Relaxed structures from a DFT study of the ligand transfer F* + SiHCl(CH3)2 → Cl* + SiHF(CH3)2, which hands Cl to a top Al atom (originally bonded to 4 F and 2 O) on amorphous AlOF

They can include metastable forms and reference structures, such as a clean host or a free molecule. Learned potentials proposed many of the starting structures, and made any amorphous part.

A slab (Al36C2ClF36H7O36Si), relaxed in r2SCAN+rVV10 with the first 50 atoms held:
119
Lattice="11.8 0 0 0 11.8 0 0 0 27.5" pbc="T T F"
F 10.697 7.894 6
F 9.956 0.698 6.312
F 0.081 10.541 6.388
F 7.578 2.884 6.626
F 10.168 3.12 6.922
Al 11.182 9.065 7.038
F 0.736 4.896 7.112
F 4.406 11.67 7.09
F 0.494 1.266 7.216
F 5.581 4.692 7.21
Al 8.903 1.732 7.39
Al 10.992 11.716 7.613
F 3.149 5.864 7.743
O 7.801 0.434 7.751
O 10.007 10.14 7.834
Al 11.315 3.894 7.93
F 7.989 8.231 7.868
F 2.638 10.022 7.952
Al 6.657 3.512 8.078
O 0.449 8.503 8.326
O 5.63 2.116 8.474
Al 1.987 4.706 8.517
Al 3.735 11.307 8.586
O 10.121 1.186 8.706
Al 4.669 5.369 8.722
Al 6.506 0.613 8.793
F 8.25 3.054 8.789
O 0.904 3.211 8.783
F 10.396 4.955 8.819
Al 1.187 1.349 8.881
O 0.516 11.398 8.9
O 2.969 1.115 9.017
O 3.532 3.892 8.958
O 5.281 7.063 9.12
Al 8.951 9.459 9.069
Al 6.886 7.761 9.151
Al 1.305 9.852 9.228
F 1.041 6.029 9.378
O 5.343 11.234 9.398
Al 4.187 2.355 9.492
O 6.14 4.533 9.494
Al 11.675 7.544 9.806
O 9.956 8.141 9.762
O 7.263 9.385 9.835
O 7.86 6.577 10.014
F 2.766 10.49 10.148
Al 9.255 0.782 10.188
F 3.42 5.972 10.242
F 9.342 10.8 10.253
O 7.462 0.971 10.381
F 0.81 1.437 10.616
O 0.75 8.887 10.706
Al 5.938 10.288 10.831
Al 6.996 5.261 10.903
Al 4.446 7.224 10.897
O 4.889 8.911 11.003
O 4.959 2.04 11.079
O 11.001 6.38 11.15
Al 9.278 7.047 11.052
Al 6.715 2.139 11.519
F 2.421 3.411 11.521
O 10.051 1.221 11.616
F 11.784 3.494 11.744
O 7.487 3.702 11.725
O 5.574 6.056 11.694
O 4.72 11.158 11.998
F 2.648 1.075 12.202
Al 1.126 2.15 12.167
Al 11.633 5.179 12.242
O 3.219 7.789 12.225
O 8.265 5.946 12.291
Al 3.757 9.604 12.285
O 9.188 8.214 12.41
Al 0.642 9.364 12.383
F 6.951 9.906 12.427
Al 4.552 1.045 12.616
O 2.113 10.248 12.84
Al 10.593 0.243 12.89
O 1.432 5.41 12.916
O 10.969 10.241 12.868
O 6.38 1.293 13.06
Al 2.844 4.146 13.11
O 0.445 0.837 13.218
F 10.292 4.726 13.239
F 0.696 7.869 13.241
Al 8.328 4.427 13.28
Al 9.261 9.748 13.31
F 4.1 2.888 13.358
Al 5.45 6.004 13.45
Al 2.379 6.848 13.461
Al 8.187 7.275 13.638
O 8.991 11.532 13.636
F 1.637 2.991 13.745
O 3.774 5.536 13.669
O 6.384 7.449 13.822
Al 1.933 11.731 13.826
F 6.546 4.73 13.944
F 4.671 9.367 13.866
F 8.607 2.926 14.01
Al 6.446 9.244 14.147
F 3.638 0.448 14.159
Al 7.514 0.596 14.239
O 8.224 8.933 14.505
F 8.642 5.933 14.674
F 6.508 10.955 14.67
F 2.441 7.439 15.018
F 1.462 11.291 15.352
F 7.656 1.192 15.767
H 6.068 8.953 15.96
H 3.068 9.077 16.362
Cl 5.101 6.399 16.683
Si 5.296 8.405 17.135
C 3.687 9.284 17.234
H 3.86 10.361 17.299
H 3.138 8.971 18.125
H 7.382 8.094 18.399
C 6.43 8.592 18.579
H 6.621 9.651 18.768
H 5.978 8.159 19.474

A slab (Al36C2ClF36H7O36Si), relaxed in r2SCAN+rVV10 with the first 50 atoms held:
119
Lattice="11.8 0 0 0 11.8 0 0 0 27.5" pbc="T T F"
F 10.697 7.894 6
F 9.956 0.698 6.312
F 0.081 10.541 6.388
F 7.578 2.884 6.626
F 10.168 3.12 6.922
Al 11.182 9.065 7.038
F 0.736 4.896 7.112
F 4.406 11.67 7.09
F 0.494 1.266 7.216
F 5.581 4.692 7.21
Al 8.903 1.732 7.39
Al 10.992 11.716 7.613
F 3.149 5.864 7.743
O 7.801 0.434 7.751
O 10.007 10.14 7.834
Al 11.315 3.894 7.93
F 7.989 8.231 7.868
F 2.638 10.022 7.952
Al 6.657 3.512 8.078
O 0.449 8.503 8.326
O 5.63 2.116 8.474
Al 1.987 4.706 8.517
Al 3.735 11.307 8.586
O 10.121 1.186 8.706
Al 4.669 5.369 8.722
Al 6.506 0.613 8.793
F 8.25 3.054 8.789
O 0.904 3.211 8.783
F 10.396 4.955 8.819
Al 1.187 1.349 8.881
O 0.516 11.398 8.9
O 2.969 1.115 9.017
O 3.532 3.892 8.958
O 5.281 7.063 9.12
Al 8.951 9.459 9.069
Al 6.886 7.761 9.151
Al 1.305 9.852 9.228
F 1.041 6.029 9.378
O 5.343 11.234 9.398
Al 4.187 2.355 9.492
O 6.14 4.533 9.494
Al 11.675 7.544 9.806
O 9.956 8.141 9.762
O 7.263 9.385 9.835
O 7.86 6.577 10.014
F 2.766 10.49 10.148
Al 9.255 0.782 10.188
F 3.42 5.972 10.242
F 9.342 10.8 10.253
O 7.462 0.971 10.381
F 0.794 1.434 10.61
O 0.749 8.888 10.707
Al 5.931 10.287 10.815
Al 6.989 5.263 10.909
Al 4.452 7.209 10.922
O 4.908 8.898 11.027
O 4.967 2.033 11.073
O 11.001 6.378 11.146
Al 9.279 7.047 11.053
Al 6.719 2.133 11.522
F 2.416 3.416 11.497
O 10.04 1.22 11.623
F 11.786 3.489 11.738
O 7.506 3.693 11.709
O 5.579 6.047 11.73
O 4.721 11.149 12.001
F 2.658 1.079 12.163
Al 1.136 2.146 12.155
Al 11.636 5.175 12.232
O 3.21 7.794 12.225
O 8.278 5.947 12.289
Al 3.757 9.596 12.296
O 9.205 8.213 12.421
Al 0.654 9.357 12.388
F 6.977 9.947 12.388
Al 4.536 1.043 12.6
O 2.118 10.249 12.85
Al 10.598 0.247 12.893
O 1.427 5.411 12.91
O 10.987 10.246 12.877
O 6.378 1.279 13.064
Al 2.84 4.15 13.083
O 0.452 0.839 13.208
Al 8.354 4.413 13.247
F 10.29 4.711 13.224
F 0.692 7.867 13.25
F 4.102 2.888 13.319
Al 9.298 9.741 13.331
Al 5.458 5.993 13.516
Al 2.384 6.845 13.471
O 3.768 5.53 13.638
Al 8.202 7.27 13.645
F 1.648 2.988 13.728
O 8.998 11.524 13.65
O 6.398 7.469 13.803
Al 1.917 11.722 13.846
F 6.586 4.703 13.915
F 4.702 9.364 13.874
F 8.619 2.929 14.018
Al 6.475 9.261 14.019
F 3.615 0.461 14.149
Al 7.504 0.566 14.241
O 8.212 8.944 14.495
F 8.666 5.946 14.681
F 6.511 10.91 14.693
F 2.48 7.446 15.015
H 5.256 2.818 15.435
F 1.411 11.308 15.362
F 7.619 1.201 15.757
H 8.035 3.799 16.302
Cl 5.312 6.081 16.343
C 4.928 2.903 16.471
H 3.848 3.058 16.493
H 5.153 1.955 16.966
C 7.676 4.078 17.292
Si 5.84 4.271 17.317
H 8.183 4.986 17.62
H 7.947 3.263 17.968
H 5.332 4.508 18.688

A slab (Al36C2ClF36H7O36Si), relaxed in r2SCAN+rVV10 with the first 50 atoms held:
119
Lattice="11.8 0 0 0 11.8 0 0 0 27.5" pbc="T T F"
F 10.697 7.894 6
F 9.956 0.698 6.312
F 0.081 10.541 6.388
F 7.578 2.884 6.626
F 10.168 3.12 6.922
Al 11.182 9.065 7.038
F 0.736 4.896 7.112
F 4.406 11.67 7.09
F 0.494 1.266 7.216
F 5.581 4.692 7.21
Al 8.903 1.732 7.39
Al 10.992 11.716 7.613
F 3.149 5.864 7.743
O 7.801 0.434 7.751
O 10.007 10.14 7.834
Al 11.315 3.894 7.93
F 7.989 8.231 7.868
F 2.638 10.022 7.952
Al 6.657 3.512 8.078
O 0.449 8.503 8.326
O 5.63 2.116 8.474
Al 1.987 4.706 8.517
Al 3.735 11.307 8.586
O 10.121 1.186 8.706
Al 4.669 5.369 8.722
Al 6.506 0.613 8.793
F 8.25 3.054 8.789
O 0.904 3.211 8.783
F 10.396 4.955 8.819
Al 1.187 1.349 8.881
O 0.516 11.398 8.9
O 2.969 1.115 9.017
O 3.532 3.892 8.958
O 5.281 7.063 9.12
Al 8.951 9.459 9.069
Al 6.886 7.761 9.151
Al 1.305 9.852 9.228
F 1.041 6.029 9.378
O 5.343 11.234 9.398
Al 4.187 2.355 9.492
O 6.14 4.533 9.494
Al 11.675 7.544 9.806
O 9.956 8.141 9.762
O 7.263 9.385 9.835
O 7.86 6.577 10.014
F 2.766 10.49 10.148
Al 9.255 0.782 10.188
F 3.42 5.972 10.242
F 9.342 10.8 10.253
O 7.462 0.971 10.381
F 0.798 1.434 10.611
O 0.75 8.887 10.708
Al 5.932 10.287 10.815
Al 6.99 5.263 10.909
Al 4.451 7.211 10.919
O 4.907 8.899 11.025
O 4.966 2.033 11.074
O 11.001 6.379 11.148
Al 9.279 7.046 11.054
Al 6.719 2.134 11.521
F 2.417 3.415 11.499
O 10.044 1.219 11.62
F 11.786 3.49 11.738
O 7.505 3.693 11.706
O 5.581 6.052 11.726
O 4.722 11.15 11.999
F 2.658 1.079 12.169
Al 1.134 2.146 12.156
Al 11.632 5.175 12.235
O 3.211 7.795 12.225
O 8.278 5.944 12.291
Al 3.758 9.597 12.295
O 9.203 8.212 12.421
Al 0.656 9.359 12.388
F 6.979 9.945 12.386
Al 4.54 1.041 12.601
O 2.119 10.251 12.849
Al 10.599 0.246 12.892
O 1.424 5.412 12.913
O 10.987 10.245 12.876
O 6.378 1.281 13.064
Al 2.838 4.151 13.085
O 0.453 0.839 13.209
F 10.288 4.706 13.228
F 4.101 2.89 13.328
Al 8.349 4.407 13.252
F 0.697 7.87 13.254
Al 9.298 9.742 13.33
Al 5.455 5.998 13.509
Al 2.384 6.847 13.47
O 3.767 5.532 13.635
Al 8.201 7.268 13.646
O 9 11.525 13.647
F 1.645 2.989 13.73
O 6.397 7.47 13.806
Al 1.922 11.725 13.844
F 6.577 4.702 13.903
F 4.703 9.367 13.873
F 8.61 2.908 13.999
Al 6.477 9.265 14.019
F 3.622 0.461 14.15
Al 7.513 0.578 14.24
O 8.213 8.944 14.495
F 8.66 5.942 14.681
F 6.517 10.916 14.688
F 2.487 7.442 15.018
F 1.421 11.314 15.363
H 5.03 2.771 15.481
F 7.634 1.191 15.766
Cl 5.311 6.02 16.358
H 7.514 4.162 16.485
C 5.062 2.847 16.568
H 4.047 2.996 16.94
H 5.445 1.901 16.955
Si 6.173 4.227 17.097
C 6.265 4.441 18.934
H 6.874 5.305 19.202
H 6.717 3.553 19.383
H 5.271 4.572 19.366
